Relaxed structures: P-31m Li2ZrF6(10-10) on P3221 SiO2(01-11)

3 cells of Li2ZrF6(10-10) on 2 of SiO2(01-11), with [1-210] along [2-1-10]; the film is strained by −0.6% and −1.1% in the plane and +1.1% along its normal. The learned potential PET-MAD placed the film on the substrate, for up to three pairs of terminations. DFT then relaxed up to 6 Å on each side of the interface, with the rest of the substrate held and the rest of the film rigid, and the same atoms of each slab alone.

The interface (90 F, 30 Li, 72 O, 36 Si and 15 Zr atoms), relaxed in r2SCAN+rVV10:
243
Lattice="4.874 0 0 0 13.6808 0 0 0 53.76" pbc="T T F"
O 3.545 5.478 6.881
O 1.108 12.318 6.881
O 1.809 3.472 7.68
O 4.245 10.313 7.68
Si 2.731 4.816 7.996
Si 0.294 11.656 7.996
O 4.761 1.616 8.146
O 2.324 8.456 8.146
Si 1.31 2.265 8.566
Si 3.747 9.106 8.566
O 2.303 0.99 8.694
O 4.74 7.83 8.694
O 1.646 5.864 8.784
O 4.083 12.705 8.784
Si 3.807 0.562 8.851
Si 1.37 7.403 8.851
O 3.58 4.306 9.353
O 1.143 11.146 9.353
O 1.1 2.708 10.126
O 3.537 9.549 10.126
O 4.152 0.84 10.797
O 1.715 7.68 10.797
Si 3.594 4.703 10.885
Si 1.157 11.543 10.885
O 4.586 5.973 11.168
O 2.149 12.813 11.168
Si 0.173 2.236 11.319
Si 2.61 9.077 11.319
O 2.179 5.136 11.52
O 4.616 11.976 11.52
O 4.017 3.386 11.747
Si 1.16 6.329 11.739
O 1.58 10.226 11.747
Si 3.597 13.17 11.739
O 1.107 1.922 12.574
O 3.544 8.762 12.574
O 1.107 6.646 13.315
O 3.544 13.487 13.315
Si 1.132 2.183 14.17
Si 3.569 9.024 14.17
O 4.112 5.115 14.318
O 1.675 11.955 14.318
O 2.092 3.444 14.49
O 4.529 10.285 14.49
Si 0.173 6.402 14.605
Si 2.61 13.242 14.605
O 4.529 2.519 14.72
O 2.092 9.36 14.72
O 1.675 0.849 14.892
O 4.112 7.689 14.892
Si 3.569 3.78 15.041
Si 1.132 10.621 15.041
O 1.107 6.158 15.896
O 3.544 12.998 15.896
O 3.544 4.042 16.636
O 1.107 10.882 16.636
Si 1.132 6.419 17.491
Si 3.569 13.259 17.491
O 1.675 2.51 17.64
O 4.112 9.351 17.64
O 4.529 0.84 17.812
O 2.092 7.68 17.812
Si 2.61 3.797 17.927
Si 0.173 10.638 17.927
O 4.529 6.755 18.042
O 2.092 13.595 18.042
O 1.675 5.085 18.214
O 4.112 11.925 18.214
Si 1.132 1.176 18.362
Si 3.569 8.016 18.362
O 3.544 3.553 19.217
O 1.107 10.393 19.217
O 1.107 1.437 19.958
O 3.544 8.277 19.958
Si 3.57 3.8 20.818
Si 1.155 10.644 20.826
O 1.617 6.715 20.859
O 4.104 13.555 21.021
Si 0.167 1.167 21.24
O 4.537 5.042 21.165
Si 2.571 7.971 21.191
O 2.145 11.87 21.174
O 2.098 4.143 21.382
O 4.572 10.986 21.429
O 4.103 2.455 21.536
O 1.679 9.277 21.533
Si 1.138 5.411 21.689
Si 3.594 12.227 21.793
O 3.516 7.579 22.44
O 1.124 0.905 22.503
O 1.195 5.776 23.271
O 3.555 12.499 23.405
O 1.499 11.102 23.944
Si 3.558 8.021 23.978
Si 1.165 1.25 24.075
O 4.148 4.327 24.099
O 4.48 9.338 24.112
O 2.141 2.536 24.22
O 2.07 8.457 24.434
O 4.587 1.727 24.602
Si 0.314 5.494 24.613
Si 1.079 9.71 24.582
Si 2.489 12.227 24.63
Si 3.583 2.969 24.721
O 4.237 6.844 24.874
O 1.618 13.599 24.856
O 1.146 5.106 25.92
O 2.989 11.663 26.037
F 0.955 10.015 26.169
F 3.457 3.371 26.277
Li 4.549 7.669 26.708
F 3.458 9.046 26.795
F 3.514 0.479 26.902
F 1.379 2.078 26.946
Li 4.457 12.631 26.881
F 1.426 7.433 26.959
Li 0.036 3.118 27.293
F 3.805 6.284 27.566
Zr 1.899 5.72 27.858
Zr 2.483 10.33 27.952
F 0.961 13.341 28.062
F 4.134 11.447 28.315
Zr 2.35 1.091 28.396
F 0.527 4.385 28.405
F 0.847 9.339 28.476
F 3.957 2.289 28.593
F 2.904 4.607 29.3
F 3.223 9.087 29.412
F 1.381 6.843 29.451
F 1.778 11.459 29.525
Li 0.008 8.2 29.694
Li 0.059 12.44 29.689
F 3.284 13.596 29.728
F 1.49 2.278 29.762
Li 4.602 3.544 29.821
Li 2.395 8.005 31.002
Li 2.285 3.493 31.052
F 0.701 4.552 31.109
F 3.999 6.904 31.076
F 4.049 11.444 31.087
Li 2.427 12.505 31.083
F 0.773 13.674 31.091
F 3.93 2.396 31.19
F 0.784 9.099 31.151
Zr 4.812 1.177 32.533
F 1.575 2.365 32.533
F 3.174 4.553 32.533
Zr 4.812 5.737 32.533
F 1.575 6.925 32.533
F 3.174 9.113 32.533
Zr 4.812 10.298 32.533
F 1.575 11.485 32.533
F 3.174 13.673 32.533
F 0.738 0.007 33.97
F 4.009 2.349 33.969
Li 2.374 3.457 33.966
F 0.738 4.567 33.97
F 4.009 6.91 33.969
Li 2.374 8.018 33.966
F 0.738 9.127 33.97
F 4.009 11.47 33.969
Li 2.374 12.578 33.966
F 3.174 0.011 35.388
F 1.573 2.352 35.397
Li 4.811 3.458 35.395
F 3.174 4.571 35.388
F 1.573 6.912 35.397
Li 4.811 8.018 35.395
F 3.174 9.131 35.388
F 1.573 11.472 35.397
Li 4.811 12.579 35.395
Zr 2.375 1.177 36.829
F 4.012 2.365 36.829
F 0.737 4.553 36.829
Zr 2.375 5.737 36.829
F 4.012 6.925 36.829
F 0.737 9.113 36.829
Zr 2.375 10.298 36.829
F 4.012 11.485 36.829
F 0.737 13.673 36.829
F 3.175 0.007 38.266
F 1.572 2.349 38.265
Li 4.811 3.457 38.262
F 3.175 4.567 38.266
F 1.572 6.91 38.265
Li 4.811 8.018 38.262
F 3.175 9.127 38.266
F 1.572 11.47 38.265
Li 4.811 12.578 38.262
F 0.737 0.011 39.683
F 4.01 2.352 39.692
Li 2.374 3.458 39.691
F 0.737 4.571 39.683
F 4.01 6.912 39.692
Li 2.374 8.018 39.691
F 0.737 9.131 39.683
F 4.01 11.472 39.692
Li 2.374 12.579 39.691
Zr 4.812 1.177 41.125
F 1.575 2.365 41.125
F 3.174 4.553 41.125
Zr 4.812 5.737 41.125
F 1.575 6.925 41.125
F 3.174 9.113 41.125
Zr 4.812 10.298 41.125
F 1.575 11.485 41.125
F 3.174 13.673 41.125
F 0.746 0 42.556
F 4.002 2.353 42.557
Li 2.376 3.455 42.568
F 0.746 4.561 42.556
F 4.002 6.913 42.557
Li 2.376 8.015 42.568
F 0.746 9.121 42.556
F 4.002 11.473 42.557
Li 2.376 12.576 42.568
F 3.179 0.011 44.018
F 1.568 2.345 44.019
Li 4.811 3.46 43.959
F 3.179 4.571 44.018
F 1.568 6.905 44.019
Li 4.811 8.02 43.959
F 3.179 9.131 44.018
F 1.568 11.465 44.019
Li 4.811 12.581 43.959
F 3.977 2.399 45.436
F 0.769 4.518 45.433
F 3.977 6.96 45.436
F 0.769 9.078 45.433
F 3.977 11.52 45.436
F 0.769 13.638 45.433
Zr 2.373 1.178 45.47
Zr 2.373 5.738 45.47
Zr 2.373 10.299 45.47
Li 4.811 3.459 46.711
Li 4.811 8.019 46.711
Li 4.811 12.58 46.711
F 3.326 0.102 46.875
F 1.419 2.254 46.874
F 3.326 4.662 46.875
F 1.419 6.814 46.874
F 3.326 9.222 46.875
F 1.419 11.375 46.874

The strained slab of P-31m Li2ZrF6(10-10) alone (90 F, 30 Li and 15 Zr atoms), relaxed in r2SCAN+rVV10:
135
Lattice="4.874 0 0 0 13.6808 0 0 0 33.6" pbc="T T F"
F 3.314 0.098 6.762
F 1.427 2.257 6.762
F 3.314 4.658 6.761
F 1.427 6.816 6.762
F 3.314 9.218 6.762
F 1.427 11.377 6.762
Li 4.807 3.458 6.916
Li 4.808 8.017 6.916
Li 4.808 12.578 6.916
Zr 2.371 1.177 8.165
F 3.977 2.397 8.199
F 0.765 4.517 8.199
Zr 2.371 5.737 8.165
F 3.976 6.958 8.199
F 0.764 9.078 8.198
Zr 2.371 10.297 8.165
F 3.977 11.518 8.198
F 0.765 13.638 8.199
F 3.178 0.012 9.619
F 1.563 2.341 9.619
F 3.179 4.573 9.619
F 1.563 6.902 9.619
F 3.179 9.132 9.618
F 1.563 11.463 9.618
Li 4.808 3.456 9.67
Li 4.809 8.017 9.67
Li 4.808 12.576 9.67
F 0.743 0 11.076
F 3.999 2.353 11.077
Li 2.371 3.457 11.056
F 0.743 4.56 11.076
F 3.999 6.913 11.077
Li 2.373 8.016 11.056
F 0.743 9.12 11.076
F 3.999 11.474 11.077
Li 2.371 12.578 11.055
Zr 4.808 1.176 12.505
F 1.571 2.363 12.505
F 3.17 4.551 12.505
Zr 4.808 5.736 12.505
F 1.571 6.924 12.505
F 3.17 9.112 12.505
Zr 4.808 10.296 12.505
F 1.571 11.484 12.505
F 3.17 13.672 12.505
F 0.734 0.005 13.942
F 4.006 2.348 13.941
Li 2.37 3.456 13.938
F 0.734 4.565 13.942
F 4.006 6.908 13.941
Li 2.37 8.016 13.938
F 0.734 9.126 13.942
F 4.006 11.468 13.941
Li 2.37 12.576 13.938
F 3.17 0.009 15.359
F 1.57 2.35 15.368
Li 4.807 3.457 15.367
F 3.17 4.569 15.359
F 1.57 6.91 15.368
Li 4.807 8.017 15.367
F 3.17 9.13 15.359
F 1.57 11.471 15.368
Li 4.807 12.577 15.367
Zr 2.371 1.176 16.801
F 4.008 2.363 16.801
F 0.733 4.551 16.8
Zr 2.371 5.736 16.801
F 4.008 6.924 16.801
F 0.733 9.112 16.8
Zr 2.371 10.296 16.801
F 4.008 11.484 16.801
F 0.733 13.672 16.8
F 3.171 0.005 18.238
F 1.569 2.348 18.237
Li 4.808 3.456 18.234
F 3.171 4.565 18.238
F 1.569 6.908 18.237
Li 4.808 8.016 18.234
F 3.171 9.126 18.238
F 1.569 11.468 18.237
Li 4.808 12.576 18.234
F 0.733 0.009 19.655
F 4.007 2.35 19.664
Li 2.37 3.457 19.663
F 0.733 4.569 19.655
F 4.007 6.91 19.664
Li 2.37 8.017 19.663
F 0.733 9.13 19.655
F 4.007 11.471 19.664
Li 2.37 12.577 19.663
Zr 4.808 1.176 21.097
F 1.571 2.363 21.097
F 3.17 4.551 21.096
Zr 4.808 5.736 21.097
F 1.571 6.924 21.097
F 3.17 9.112 21.096
Zr 4.808 10.296 21.097
F 1.571 11.484 21.097
F 3.17 13.672 21.096
F 0.742 -0.001 22.527
F 3.999 2.351 22.528
Li 2.372 3.454 22.54
F 0.742 4.559 22.527
F 3.999 6.912 22.528
Li 2.372 8.014 22.54
F 0.742 9.119 22.527
F 3.999 11.472 22.528
Li 2.372 12.574 22.54
Li 4.808 3.459 23.931
Li 4.808 8.019 23.931
Li 4.808 12.579 23.931
F 3.176 0.009 23.989
F 1.565 2.343 23.991
F 3.176 4.57 23.989
F 1.565 6.904 23.991
F 3.176 9.13 23.989
F 1.565 11.464 23.991
Zr 2.37 1.177 25.442
F 3.973 2.398 25.407
F 0.765 4.516 25.405
Zr 2.37 5.737 25.442
F 3.973 6.958 25.407
F 0.765 9.077 25.405
Zr 2.37 10.297 25.442
F 3.973 11.519 25.407
F 0.765 13.637 25.405
Li 4.807 3.458 26.683
Li 4.807 8.018 26.683
Li 4.807 12.578 26.683
F 3.323 0.1 26.847
F 1.416 2.253 26.846
F 3.323 4.66 26.847
F 1.416 6.813 26.846
F 3.323 9.221 26.847
F 1.416 11.373 26.846
